Relaxed structures from a DFT study of an adlayer of RhCp on Si-terminated MnP-type RhSi(011) (axes b < a < c)

They can include metastable forms and reference structures, such as a clean host or a free molecule. Learned potentials proposed many of the starting structures, and made any amorphous part.

A slab (C5H5Rh49Si48), relaxed in rev-vdW-DF2 with the first 48 atoms held:
107
Lattice="13.2151 0 0 -5.5688 11.9845 0 0 0 27.5" pbc="T T F"
Si 12.645 1.027 6
Si 5.431 1.414 6
Si 7.949 4.023 6
Si 0.735 4.41 6
Si 3.253 7.019 6
Si 9.255 7.406 6
Si -1.443 10.016 6
Si 4.559 10.403 6
Rh 10.353 0.718 6.726
Rh 1.421 2.201 6.726
Rh 5.657 3.714 6.726
Rh 9.94 5.197 6.726
Rh 0.961 6.71 6.726
Rh 5.244 8.194 6.726
Rh -3.735 9.707 6.726
Rh 0.548 11.19 6.726
Rh 3.475 0.243 6.992
Rh 7.711 1.756 6.992
Rh -1.221 3.239 6.992
Rh 3.015 4.752 6.992
Rh 7.298 6.235 6.992
Rh -1.681 7.748 6.992
Rh 2.602 9.231 6.992
Rh 6.838 10.744 6.992
Si 3.701 2.543 7.718
Si 9.702 2.93 7.718
Si -0.995 5.539 7.718
Si 5.006 5.926 7.718
Si 7.524 8.535 7.718
Si 0.31 8.922 7.718
Si 2.828 11.531 7.718
Si -4.386 11.918 7.718
Si 0.161 2.173 8.795
Si 6.162 2.559 8.795
Si 8.68 5.169 8.795
Si 1.466 5.556 8.795
Si 3.984 8.165 8.795
Si -3.23 8.552 8.795
Si -0.712 11.161 8.795
Si 5.289 11.548 8.795
Rh 6.848 0.35 9.521
Rh 11.084 1.863 9.521
Rh 2.152 3.346 9.521
Rh 6.388 4.859 9.521
Rh -2.544 6.343 9.521
Rh 1.692 7.856 9.521
Rh 5.975 9.339 9.521
Rh -3.004 10.852 9.521
Rh 4.224 1.394 9.737
Rh 8.437 2.926 9.704
Rh -0.477 4.386 9.736
Rh 3.745 5.917 9.735
Rh 8.048 7.386 9.737
Rh -0.945 8.917 9.742
Rh 3.358 10.384 9.734
Rh 7.566 11.911 9.732
Si 9.143 0.721 10.43
Si 1.927 1.083 10.478
Si 4.424 3.703 10.476
Si 10.451 4.064 10.479
Si -0.267 6.697 10.484
Si 5.755 7.068 10.48
Si 8.251 9.698 10.475
Si 1.067 10.07 10.502
Si 7 3.78 11.629
Si 5.627 0.425 11.682
Si 11.646 0.789 11.688
Si 0.894 3.447 11.665
Si 9.437 6.444 11.669
Si 2.302 6.779 11.669
Si 4.72 9.42 11.654
Si -2.384 9.772 11.667
Rh 7.691 1.563 12.119
Rh 6.824 10.559 12.243
Rh 3.308 0.159 12.259
Rh -1.408 3.136 12.273
Rh 3.003 4.563 12.257
Rh 7.136 6.147 12.265
Rh -1.688 7.557 12.264
Rh 2.416 9.131 12.272
Rh 4.086 11.577 12.413
Rh 0.695 1.153 12.488
Rh 5.008 2.624 12.49
Rh 9.217 4.136 12.47
Rh 0.308 5.622 12.502
Rh 4.536 7.141 12.499
Rh 8.832 8.625 12.492
Rh -0.16 10.152 12.511
Si 2.699 2.332 13.031
Si 5.237 4.927 13.034
Si 6.53 8.327 13.035
Si -4.163 10.93 13.032
Si -2.001 5.309 13.055
Si 0.538 7.926 13.066
Si 9.903 1.915 13.195
Si 1.831 11.313 13.223
Rh 8.459 0.817 14.669
H 6.601 2.572 16.169
C 7.379 1.831 16.336
H 9.246 3.082 16.447
H 0.655 11.889 16.433
C 7.18 0.419 16.468
C 8.78 2.1 16.476
C 9.454 0.849 16.658
C 2.896 11.793 16.65
H 10.523 0.71 16.794
H 3.087 10.731 16.777

A slab (C5H5Rh49Si48), relaxed in rev-vdW-DF2 with the first 48 atoms held:
107
Lattice="13.2151 0 0 -5.5688 11.9845 0 0 0 27.5" pbc="T T F"
Si 12.645 1.027 6
Si 5.431 1.414 6
Si 7.949 4.023 6
Si 0.735 4.41 6
Si 3.253 7.019 6
Si 9.255 7.406 6
Si -1.443 10.016 6
Si 4.559 10.403 6
Rh 10.353 0.718 6.726
Rh 1.421 2.201 6.726
Rh 5.657 3.714 6.726
Rh 9.94 5.197 6.726
Rh 0.961 6.71 6.726
Rh 5.244 8.194 6.726
Rh -3.735 9.707 6.726
Rh 0.548 11.19 6.726
Rh 3.475 0.243 6.992
Rh 7.711 1.756 6.992
Rh -1.221 3.239 6.992
Rh 3.015 4.752 6.992
Rh 7.298 6.235 6.992
Rh -1.681 7.748 6.992
Rh 2.602 9.231 6.992
Rh 6.838 10.744 6.992
Si 3.701 2.543 7.718
Si 9.702 2.93 7.718
Si -0.995 5.539 7.718
Si 5.006 5.926 7.718
Si 7.524 8.535 7.718
Si 0.31 8.922 7.718
Si 2.828 11.531 7.718
Si -4.386 11.918 7.718
Si 0.161 2.173 8.795
Si 6.162 2.559 8.795
Si 8.68 5.169 8.795
Si 1.466 5.556 8.795
Si 3.984 8.165 8.795
Si -3.23 8.552 8.795
Si -0.712 11.161 8.795
Si 5.289 11.548 8.795
Rh 6.848 0.35 9.521
Rh 11.084 1.863 9.521
Rh 2.152 3.346 9.521
Rh 6.388 4.859 9.521
Rh -2.544 6.343 9.521
Rh 1.692 7.856 9.521
Rh 5.975 9.339 9.521
Rh -3.004 10.852 9.521
Rh 4.225 1.394 9.737
Rh 8.437 2.926 9.704
Rh -0.477 4.386 9.736
Rh 3.745 5.917 9.735
Rh 8.048 7.386 9.737
Rh -0.945 8.918 9.742
Rh 3.358 10.384 9.734
Rh 7.566 11.91 9.732
Si 9.143 0.721 10.429
Si 1.927 1.083 10.478
Si 4.424 3.703 10.476
Si 10.452 4.064 10.479
Si -0.267 6.698 10.484
Si 5.755 7.068 10.48
Si 8.251 9.698 10.475
Si 1.066 10.07 10.502
Si 7.001 3.78 11.629
Si 5.628 0.424 11.683
Si 11.647 0.789 11.688
Si 0.894 3.448 11.665
Si 9.437 6.444 11.669
Si 2.302 6.779 11.669
Si 4.72 9.42 11.654
Si -2.383 9.773 11.667
Rh 7.691 1.563 12.12
Rh 6.824 10.559 12.243
Rh 3.309 0.159 12.259
Rh -1.408 3.136 12.273
Rh 3.004 4.563 12.256
Rh 7.137 6.147 12.266
Rh -1.687 7.558 12.264
Rh 2.416 9.131 12.271
Rh 4.086 11.577 12.412
Rh 0.696 1.153 12.488
Rh 5.009 2.623 12.489
Rh 9.218 4.137 12.47
Rh 0.308 5.622 12.502
Rh 4.536 7.141 12.499
Rh 8.832 8.625 12.492
Rh -0.16 10.152 12.512
Si 2.699 2.332 13.031
Si 5.238 4.926 13.034
Si 6.531 8.327 13.035
Si -4.162 10.931 13.032
Si -2 5.31 13.054
Si 0.539 7.926 13.067
Si 9.902 1.915 13.188
Si 1.831 11.312 13.23
Rh 8.461 0.811 14.669
H 7.216 3.038 16.172
C 7.728 2.093 16.337
H 6.039 0.605 16.364
C 7.105 0.804 16.432
C 9.138 1.92 16.51
H 9.883 2.712 16.51
C 2.57 11.816 16.639
C 9.396 0.521 16.674
H 10.37 0.063 16.817
H 2.427 10.745 16.76

A slab (C5H5Rh49Si48), relaxed in rev-vdW-DF2 with the first 48 atoms held:
107
Lattice="13.2151 0 0 -5.5688 11.9845 0 0 0 27.5" pbc="T T F"
Si 12.645 1.027 6
Si 5.431 1.414 6
Si 7.949 4.023 6
Si 0.735 4.41 6
Si 3.253 7.019 6
Si 9.255 7.406 6
Si -1.443 10.016 6
Si 4.559 10.403 6
Rh 10.353 0.718 6.726
Rh 1.421 2.201 6.726
Rh 5.657 3.714 6.726
Rh 9.94 5.197 6.726
Rh 0.961 6.71 6.726
Rh 5.244 8.194 6.726
Rh -3.735 9.707 6.726
Rh 0.548 11.19 6.726
Rh 3.475 0.243 6.992
Rh 7.711 1.756 6.992
Rh -1.221 3.239 6.992
Rh 3.015 4.752 6.992
Rh 7.298 6.235 6.992
Rh -1.681 7.748 6.992
Rh 2.602 9.231 6.992
Rh 6.838 10.744 6.992
Si 3.701 2.543 7.718
Si 9.702 2.93 7.718
Si -0.995 5.539 7.718
Si 5.006 5.926 7.718
Si 7.524 8.535 7.718
Si 0.31 8.922 7.718
Si 2.828 11.531 7.718
Si -4.386 11.918 7.718
Si 0.161 2.173 8.795
Si 6.162 2.559 8.795
Si 8.68 5.169 8.795
Si 1.466 5.556 8.795
Si 3.984 8.165 8.795
Si -3.23 8.552 8.795
Si -0.712 11.161 8.795
Si 5.289 11.548 8.795
Rh 6.848 0.35 9.521
Rh 11.084 1.863 9.521
Rh 2.152 3.346 9.521
Rh 6.388 4.859 9.521
Rh -2.544 6.343 9.521
Rh 1.692 7.856 9.521
Rh 5.975 9.339 9.521
Rh -3.004 10.852 9.521
Rh 4.224 1.394 9.737
Rh 8.437 2.926 9.704
Rh -0.477 4.386 9.735
Rh 3.745 5.917 9.735
Rh 8.048 7.386 9.737
Rh -0.945 8.917 9.742
Rh 3.358 10.384 9.734
Rh 7.566 11.911 9.732
Si 9.144 0.721 10.43
Si 1.927 1.083 10.478
Si 4.423 3.703 10.476
Si 10.451 4.064 10.479
Si -0.267 6.697 10.484
Si 5.755 7.068 10.481
Si 8.251 9.698 10.475
Si 1.067 10.07 10.502
Si 7 3.781 11.629
Si 5.627 0.425 11.682
Si 11.646 0.789 11.688
Si 0.895 3.448 11.665
Si 9.437 6.444 11.669
Si 2.302 6.779 11.669
Si 4.72 9.421 11.654
Si -2.383 9.773 11.667
Rh 7.691 1.563 12.118
Rh 6.824 10.559 12.243
Rh 3.308 0.159 12.259
Rh -1.408 3.137 12.273
Rh 3.004 4.563 12.257
Rh 7.136 6.147 12.266
Rh -1.688 7.557 12.265
Rh 2.416 9.131 12.273
Rh 4.086 11.578 12.414
Rh 0.695 1.153 12.488
Rh 5.009 2.624 12.49
Rh 9.217 4.136 12.47
Rh 0.308 5.623 12.502
Rh 4.536 7.141 12.499
Rh 8.832 8.625 12.492
Rh -0.16 10.153 12.511
Si 2.699 2.332 13.031
Si 5.238 4.927 13.035
Si 6.53 8.328 13.034
Si -4.163 10.931 13.032
Si -2 5.309 13.055
Si 0.538 7.926 13.066
Si 9.905 1.915 13.196
Si 1.831 11.314 13.222
Rh 8.459 0.823 14.668
H 6.314 2.222 16.152
C 7.219 1.645 16.325
C 8.548 2.177 16.436
H 8.82 3.228 16.374
C 7.292 0.226 16.496
H 0.881 11.524 16.49
C 9.445 1.079 16.646
C 3.101 11.857 16.672
H 10.522 1.147 16.776
H 3.489 10.853 16.817

A slab (C5H5Rh49Si48), relaxed in rev-vdW-DF2 with the first 48 atoms held:
107
Lattice="13.2151 0 0 -5.5688 11.9845 0 0 0 27.5" pbc="T T F"
Si 12.645 1.027 6
Si 5.431 1.414 6
Si 7.949 4.023 6
Si 0.735 4.41 6
Si 3.253 7.019 6
Si 9.255 7.406 6
Si -1.443 10.016 6
Si 4.559 10.403 6
Rh 10.353 0.718 6.726
Rh 1.421 2.201 6.726
Rh 5.657 3.714 6.726
Rh 9.94 5.197 6.726
Rh 0.961 6.71 6.726
Rh 5.244 8.194 6.726
Rh -3.735 9.707 6.726
Rh 0.548 11.19 6.726
Rh 3.475 0.243 6.992
Rh 7.711 1.756 6.992
Rh -1.221 3.239 6.992
Rh 3.015 4.752 6.992
Rh 7.298 6.235 6.992
Rh -1.681 7.748 6.992
Rh 2.602 9.231 6.992
Rh 6.838 10.744 6.992
Si 3.701 2.543 7.718
Si 9.702 2.93 7.718
Si -0.995 5.539 7.718
Si 5.006 5.926 7.718
Si 7.524 8.535 7.718
Si 0.31 8.922 7.718
Si 2.828 11.531 7.718
Si -4.386 11.918 7.718
Si 0.161 2.173 8.795
Si 6.162 2.559 8.795
Si 8.68 5.169 8.795
Si 1.466 5.556 8.795
Si 3.984 8.165 8.795
Si -3.23 8.552 8.795
Si -0.712 11.161 8.795
Si 5.289 11.548 8.795
Rh 6.848 0.35 9.521
Rh 11.084 1.863 9.521
Rh 2.152 3.346 9.521
Rh 6.388 4.859 9.521
Rh -2.544 6.343 9.521
Rh 1.692 7.856 9.521
Rh 5.975 9.339 9.521
Rh -3.004 10.852 9.521
Rh 4.224 1.394 9.737
Rh 8.447 2.925 9.742
Rh -0.465 4.391 9.734
Rh 3.743 5.918 9.732
Rh 8.048 7.386 9.737
Rh -0.955 8.919 9.704
Rh 3.346 10.379 9.736
Rh 7.568 11.909 9.735
Si -0.249 6.713 10.43
Si 9.125 0.705 10.484
Si 1.932 1.076 10.48
Si 4.428 3.706 10.475
Si 10.458 4.078 10.502
Si 5.75 7.075 10.478
Si 8.247 9.695 10.476
Si 1.06 10.057 10.479
Si -2.391 9.773 11.629
Si 5.614 0.452 11.669
Si 11.694 0.787 11.669
Si 0.897 3.428 11.654
Si 7.009 3.78 11.667
Si 9.451 6.416 11.683
Si 2.255 6.781 11.688
Si 4.718 9.44 11.665
Rh -1.701 7.555 12.119
Rh 3.001 4.566 12.243
Rh 3.313 0.155 12.266
Rh 7.704 1.565 12.264
Rh -1.407 3.139 12.271
Rh 7.132 6.152 12.259
Rh 2.415 9.128 12.273
Rh 6.827 10.555 12.256
Rh 0.263 5.585 12.413
Rh 0.713 1.148 12.499
Rh 5.009 2.633 12.492
Rh 9.232 4.16 12.512
Rh 4.519 7.145 12.488
Rh 8.832 8.616 12.489
Rh -0.174 10.129 12.469
Rh 4.131 11.615 12.502
Si 2.708 2.335 13.035
Si 5.23 4.938 13.032
Si 6.522 8.324 13.031
Si -4.154 10.919 13.034
Si 9.931 1.934 13.067
Si 1.823 11.302 13.054
Si -1.992 5.32 13.229
Si 0.51 7.907 13.189
Rh -0.933 6.805 14.669
H -2.298 8.966 16.166
C -1.734 8.052 16.334
H 9.877 6.473 16.375
C -2.284 6.731 16.437
C -0.315 7.959 16.502
H 0.384 8.791 16.496
C -1.198 5.818 16.642
C 0.02 6.577 16.672
H -1.28 4.742 16.766
H 1.019 6.174 16.815

A slab (C5H5Rh49Si48), relaxed in rev-vdW-DF2 with the first 48 atoms held:
107
Lattice="13.2151 0 0 -5.5688 11.9845 0 0 0 27.5" pbc="T T F"
Si 12.645 1.027 6
Si 5.431 1.414 6
Si 7.949 4.023 6
Si 0.735 4.41 6
Si 3.253 7.019 6
Si 9.255 7.406 6
Si -1.443 10.016 6
Si 4.559 10.403 6
Rh 10.353 0.718 6.726
Rh 1.421 2.201 6.726
Rh 5.657 3.714 6.726
Rh 9.94 5.197 6.726
Rh 0.961 6.71 6.726
Rh 5.244 8.194 6.726
Rh -3.735 9.707 6.726
Rh 0.548 11.19 6.726
Rh 3.475 0.243 6.992
Rh 7.711 1.756 6.992
Rh -1.221 3.239 6.992
Rh 3.015 4.752 6.992
Rh 7.298 6.235 6.992
Rh -1.681 7.748 6.992
Rh 2.602 9.231 6.992
Rh 6.838 10.744 6.992
Si 3.701 2.543 7.718
Si 9.702 2.93 7.718
Si -0.995 5.539 7.718
Si 5.006 5.926 7.718
Si 7.524 8.535 7.718
Si 0.31 8.922 7.718
Si 2.828 11.531 7.718
Si -4.386 11.918 7.718
Si 0.161 2.173 8.795
Si 6.162 2.559 8.795
Si 8.68 5.169 8.795
Si 1.466 5.556 8.795
Si 3.984 8.165 8.795
Si -3.23 8.552 8.795
Si -0.712 11.161 8.795
Si 5.289 11.548 8.795
Rh 6.848 0.35 9.521
Rh 11.084 1.863 9.521
Rh 2.152 3.346 9.521
Rh 6.388 4.859 9.521
Rh -2.544 6.343 9.521
Rh 1.692 7.856 9.521
Rh 5.975 9.339 9.521
Rh -3.004 10.852 9.521
Rh 4.224 1.394 9.737
Rh 8.437 2.926 9.704
Rh -0.477 4.386 9.736
Rh 3.745 5.917 9.735
Rh 8.048 7.386 9.737
Rh -0.945 8.917 9.742
Rh 3.358 10.384 9.734
Rh 7.566 11.911 9.732
Si 9.143 0.721 10.43
Si 1.926 1.083 10.478
Si 4.424 3.703 10.476
Si 10.451 4.064 10.48
Si -0.267 6.697 10.484
Si 5.755 7.068 10.481
Si 8.251 9.698 10.475
Si 1.067 10.07 10.502
Si 7 3.78 11.629
Si 5.627 0.425 11.682
Si 11.646 0.789 11.688
Si 0.894 3.448 11.665
Si 9.437 6.444 11.669
Si 2.302 6.779 11.669
Si 4.72 9.42 11.654
Si -2.384 9.772 11.667
Rh 7.691 1.563 12.119
Rh 6.824 10.559 12.242
Rh 3.308 0.159 12.259
Rh -1.408 3.136 12.273
Rh 3.003 4.563 12.257
Rh 7.136 6.147 12.266
Rh -1.688 7.557 12.264
Rh 2.416 9.131 12.273
Rh 4.086 11.578 12.413
Rh 0.695 1.153 12.488
Rh 5.008 2.624 12.49
Rh 9.217 4.136 12.47
Rh 0.308 5.622 12.502
Rh 4.536 7.141 12.499
Rh 8.832 8.625 12.492
Rh -0.16 10.153 12.511
Si 2.699 2.332 13.031
Si 5.238 4.927 13.035
Si 6.53 8.327 13.035
Si -4.163 10.93 13.032
Si -2 5.309 13.055
Si 0.538 7.926 13.066
Si 9.904 1.915 13.196
Si 1.831 11.313 13.222
Rh 8.46 0.817 14.669
H 6.5 2.457 16.169
C 7.323 1.766 16.336
H 9.11 3.129 16.434
H 0.719 11.757 16.446
C 7.211 0.345 16.474
C 8.706 2.12 16.469
C 9.455 0.913 16.656
C 2.962 11.799 16.653
H 10.53 0.84 16.79
H 3.218 10.751 16.781

A slab (C10H10Rh50Si48), relaxed in rev-vdW-DF2 with the first 48 atoms held:
118
Lattice="13.2151 0 0 -5.5688 11.9845 0 0 0 27.5" pbc="T T F"
Si 12.645 1.027 6
Si 5.431 1.414 6
Si 7.949 4.023 6
Si 0.735 4.41 6
Si 3.253 7.019 6
Si 9.255 7.406 6
Si -1.443 10.016 6
Si 4.559 10.403 6
Rh 10.353 0.718 6.726
Rh 1.421 2.201 6.726
Rh 5.657 3.714 6.726
Rh 9.94 5.197 6.726
Rh 0.961 6.71 6.726
Rh 5.244 8.194 6.726
Rh -3.735 9.707 6.726
Rh 0.548 11.19 6.726
Rh 3.475 0.243 6.992
Rh 7.711 1.756 6.992
Rh -1.221 3.239 6.992
Rh 3.015 4.752 6.992
Rh 7.298 6.235 6.992
Rh -1.681 7.748 6.992
Rh 2.602 9.231 6.992
Rh 6.838 10.744 6.992
Si 3.701 2.543 7.718
Si 9.702 2.93 7.718
Si -0.995 5.539 7.718
Si 5.006 5.926 7.718
Si 7.524 8.535 7.718
Si 0.31 8.922 7.718
Si 2.828 11.531 7.718
Si -4.386 11.918 7.718
Si 0.161 2.173 8.795
Si 6.162 2.559 8.795
Si 8.68 5.169 8.795
Si 1.466 5.556 8.795
Si 3.984 8.165 8.795
Si -3.23 8.552 8.795
Si -0.712 11.161 8.795
Si 5.289 11.548 8.795
Rh 6.848 0.35 9.521
Rh 11.084 1.863 9.521
Rh 2.152 3.346 9.521
Rh 6.388 4.859 9.521
Rh -2.544 6.343 9.521
Rh 1.692 7.856 9.521
Rh 5.975 9.339 9.521
Rh -3.004 10.852 9.521
Rh 4.22 1.388 9.743
Rh 8.446 2.927 9.745
Rh -0.465 4.388 9.739
Rh 3.748 5.925 9.743
Rh 8.054 7.385 9.741
Rh -0.959 8.921 9.705
Rh 3.347 10.377 9.74
Rh 7.563 11.914 9.705
Si -0.249 6.713 10.427
Si 8.27 9.703 10.431
Si 9.118 0.704 10.475
Si 1.933 1.06 10.479
Si 4.427 3.703 10.476
Si 10.461 4.074 10.5
Si 5.761 7.073 10.5
Si 1.056 10.055 10.475
Si 11.681 0.777 11.632
Si 5.583 0.435 11.671
Si 0.891 3.415 11.662
Si 6.995 3.772 11.673
Si 9.428 6.399 11.676
Si 2.25 6.768 11.691
Si 4.727 9.399 11.679
Si -2.457 9.763 11.656
Rh -1.716 7.546 12.101
Rh 6.799 10.54 12.1
Rh 2.992 4.55 12.242
Rh 3.28 0.122 12.277
Rh 7.687 1.549 12.254
Rh -1.411 3.124 12.276
Rh 7.107 6.129 12.275
Rh 2.408 9.117 12.27
Rh 0.255 5.577 12.412
Rh 8.766 8.576 12.429
Rh 0.691 1.118 12.468
Rh 4.994 2.617 12.492
Rh 9.226 4.143 12.505
Rh 4.513 7.142 12.499
Rh -0.199 10.11 12.454
Rh 4.119 11.598 12.487
Si 2.687 2.301 13.046
Si 1.805 11.285 13.041
Si 9.92 1.915 13.054
Si 5.219 4.921 13.052
Si -1.999 5.312 13.211
Si 0.506 7.895 13.191
Si 6.508 8.304 13.221
Si -4.194 10.877 13.207
Rh -0.977 6.838 14.649
Rh 7.478 9.871 14.659
H 5.246 11.487 15.712
H -3.325 8.083 15.851
C 6.085 10.891 16.064
H 0.104 0.414 16.197
C -2.386 7.625 16.16
H -0.961 9.371 16.161
C -1.129 8.306 16.306
H 5.183 8.845 16.288
C 7.413 11.371 16.312
C 6.054 9.491 16.36
H 10.277 5.465 16.454
C -2.176 6.24 16.456
C -0.783 6.055 16.743
C -0.139 7.332 16.663
C 8.21 10.259 16.74
C 7.372 9.096 16.762
H 0.913 7.527 16.851
H -0.303 5.113 16.994
H -3.957 10.297 17.026
H 7.672 8.096 17.065

A slab (C10H10Rh50Si48), relaxed in rev-vdW-DF2 with the first 48 atoms held:
118
Lattice="13.2151 0 0 -5.5688 11.9845 0 0 0 27.5" pbc="T T F"
Si 12.645 1.027 6
Si 5.431 1.414 6
Si 7.949 4.023 6
Si 0.735 4.41 6
Si 3.253 7.019 6
Si 9.255 7.406 6
Si -1.443 10.016 6
Si 4.559 10.403 6
Rh 10.353 0.718 6.726
Rh 1.421 2.201 6.726
Rh 5.657 3.714 6.726
Rh 9.94 5.197 6.726
Rh 0.961 6.71 6.726
Rh 5.244 8.194 6.726
Rh -3.735 9.707 6.726
Rh 0.548 11.19 6.726
Rh 3.475 0.243 6.992
Rh 7.711 1.756 6.992
Rh -1.221 3.239 6.992
Rh 3.015 4.752 6.992
Rh 7.298 6.235 6.992
Rh -1.681 7.748 6.992
Rh 2.602 9.231 6.992
Rh 6.838 10.744 6.992
Si 3.701 2.543 7.718
Si 9.702 2.93 7.718
Si -0.995 5.539 7.718
Si 5.006 5.926 7.718
Si 7.524 8.535 7.718
Si 0.31 8.922 7.718
Si 2.828 11.531 7.718
Si -4.386 11.918 7.718
Si 0.161 2.173 8.795
Si 6.162 2.559 8.795
Si 8.68 5.169 8.795
Si 1.466 5.556 8.795
Si 3.984 8.165 8.795
Si -3.23 8.552 8.795
Si -0.712 11.161 8.795
Si 5.289 11.548 8.795
Rh 6.848 0.35 9.521
Rh 11.084 1.863 9.521
Rh 2.152 3.346 9.521
Rh 6.388 4.859 9.521
Rh -2.544 6.343 9.521
Rh 1.692 7.856 9.521
Rh 5.975 9.339 9.521
Rh -3.004 10.852 9.521
Rh 4.225 1.392 9.742
Rh 8.442 2.93 9.714
Rh -0.47 4.386 9.74
Rh 3.742 5.919 9.735
Rh 8.049 7.384 9.742
Rh -0.95 8.922 9.714
Rh 3.353 10.379 9.74
Rh 7.565 11.912 9.735
Si 9.142 0.718 10.433
Si -0.251 6.709 10.433
Si 1.929 1.075 10.476
Si 4.422 3.704 10.47
Si 10.462 4.059 10.506
Si 5.753 7.068 10.476
Si 8.245 9.697 10.47
Si 1.07 10.052 10.502
Si 7.001 3.771 11.633
Si -2.392 9.763 11.633
Si 5.622 0.412 11.685
Si 11.636 0.779 11.692
Si 0.868 3.414 11.657
Si 9.445 6.402 11.686
Si 2.245 6.769 11.69
Si 4.692 9.406 11.657
Rh 7.681 1.551 12.124
Rh -1.712 7.542 12.122
Rh 2.986 4.551 12.239
Rh 6.809 10.544 12.238
Rh 3.304 0.144 12.264
Rh -1.435 3.111 12.299
Rh 7.128 6.136 12.264
Rh 2.389 9.102 12.295
Rh 0.246 5.573 12.421
Rh 4.071 11.565 12.42
Rh 0.689 1.131 12.485
Rh 5 2.615 12.481
Rh 9.217 4.136 12.489
Rh 4.512 7.123 12.485
Rh 8.823 8.607 12.48
Rh -0.176 10.128 12.486
Si 2.691 2.321 13.021
Si 5.223 4.916 13.025
Si 6.514 8.313 13.021
Si -4.17 10.908 13.025
Si 9.895 1.896 13.211
Si -2.011 5.291 13.244
Si 0.504 7.888 13.199
Si 1.813 11.281 13.232
Rh 8.428 0.807 14.671
Rh -0.961 6.811 14.671
H 6.164 2.056 16.109
H -3.306 7.854 16.133
H -1.059 9.364 16.161
C 7.116 1.566 16.303
H 8.572 3.282 16.294
C -2.297 7.49 16.312
C -1.104 8.29 16.326
C 8.394 2.214 16.397
C 7.315 0.165 16.519
H 0.967 11.39 16.533
C -1.923 6.136 16.587
C 0.006 7.423 16.597
C 9.383 1.207 16.65
H 10.615 5.289 16.665
C -0.499 6.09 16.743
H 1.048 7.722 16.68
C 3.149 11.923 16.713
H 10.45 1.371 16.779
H 3.623 10.962 16.892
H 0.094 5.202 16.95

A slab (C10H10Rh50Si48), relaxed in rev-vdW-DF2 with the first 48 atoms held:
118
Lattice="13.2151 0 0 -5.5688 11.9845 0 0 0 27.5" pbc="T T F"
Si 12.645 1.027 6
Si 5.431 1.414 6
Si 7.949 4.023 6
Si 0.735 4.41 6
Si 3.253 7.019 6
Si 9.255 7.406 6
Si -1.443 10.016 6
Si 4.559 10.403 6
Rh 10.353 0.718 6.726
Rh 1.421 2.201 6.726
Rh 5.657 3.714 6.726
Rh 9.94 5.197 6.726
Rh 0.961 6.71 6.726
Rh 5.244 8.194 6.726
Rh -3.735 9.707 6.726
Rh 0.548 11.19 6.726
Rh 3.475 0.243 6.992
Rh 7.711 1.756 6.992
Rh -1.221 3.239 6.992
Rh 3.015 4.752 6.992
Rh 7.298 6.235 6.992
Rh -1.681 7.748 6.992
Rh 2.602 9.231 6.992
Rh 6.838 10.744 6.992
Si 3.701 2.543 7.718
Si 9.702 2.93 7.718
Si -0.995 5.539 7.718
Si 5.006 5.926 7.718
Si 7.524 8.535 7.718
Si 0.31 8.922 7.718
Si 2.828 11.531 7.718
Si -4.386 11.918 7.718
Si 0.161 2.173 8.795
Si 6.162 2.559 8.795
Si 8.68 5.169 8.795
Si 1.466 5.556 8.795
Si 3.984 8.165 8.795
Si -3.23 8.552 8.795
Si -0.712 11.161 8.795
Si 5.289 11.548 8.795
Rh 6.848 0.35 9.521
Rh 11.084 1.863 9.521
Rh 2.152 3.346 9.521
Rh 6.388 4.859 9.521
Rh -2.544 6.343 9.521
Rh 1.692 7.856 9.521
Rh 5.975 9.339 9.521
Rh -3.004 10.852 9.521
Rh 4.22 1.388 9.74
Rh 8.436 2.926 9.706
Rh -0.476 4.384 9.743
Rh 3.75 5.923 9.745
Rh 8.054 7.384 9.739
Rh -0.948 8.921 9.743
Rh 3.358 10.382 9.74
Rh 7.56 11.917 9.705
Si 9.142 0.715 10.431
Si 8.27 9.707 10.427
Si 1.929 1.066 10.474
Si 4.423 3.7 10.475
Si 10.453 4.056 10.479
Si -0.269 6.699 10.476
Si 5.765 7.069 10.5
Si 1.065 10.069 10.5
Si 6.985 3.772 11.633
Si 5.601 0.41 11.68
Si 11.631 0.775 11.655
Si 0.886 3.431 11.671
Si 9.411 6.412 11.662
Si 2.298 6.767 11.672
Si 4.732 9.392 11.676
Si -2.445 9.763 11.691
Rh 7.674 1.551 12.104
Rh 6.802 10.542 12.097
Rh -1.704 7.546 12.243
Rh 3.28 0.128 12.27
Rh -1.416 3.117 12.278
Rh 2.992 4.545 12.253
Rh 7.108 6.119 12.274
Rh 2.411 9.124 12.272
Rh 8.772 8.574 12.415
Rh 4.073 11.57 12.425
Rh 0.674 1.121 12.454
Rh 4.992 2.608 12.487
Rh 9.21 4.114 12.466
Rh 0.298 5.612 12.493
Rh 4.53 7.137 12.505
Rh -0.183 10.137 12.499
Si 2.677 2.297 13.04
Si -2.009 5.297 13.046
Si 5.224 4.909 13.055
Si 0.524 7.916 13.053
Si 9.893 1.888 13.205
Si 6.518 8.305 13.218
Si -4.194 10.89 13.184
Si 1.814 11.297 13.221
Rh 7.521 9.841 14.646
Rh 8.36 0.862 14.662
H 6.571 2.93 15.766
H 12.233 0.373 15.874
H 4.943 10.268 15.952
H 5.821 0.353 16.114
C 7.215 2.119 16.098
C 6.002 10.226 16.198
C 6.915 11.337 16.157
C 6.819 0.752 16.274
C 8.602 2.228 16.435
H 9.191 3.143 16.418
C -5.004 10.859 16.536
C 6.743 9.065 16.597
H -4.1 11.457 16.612
C 7.974 0.012 16.694
H 6.339 8.066 16.734
C 9.075 0.924 16.792
C 8.11 9.453 16.786
H 2.431 10.934 16.927
H 10.08 0.676 17.119
H 8.923 8.797 17.084
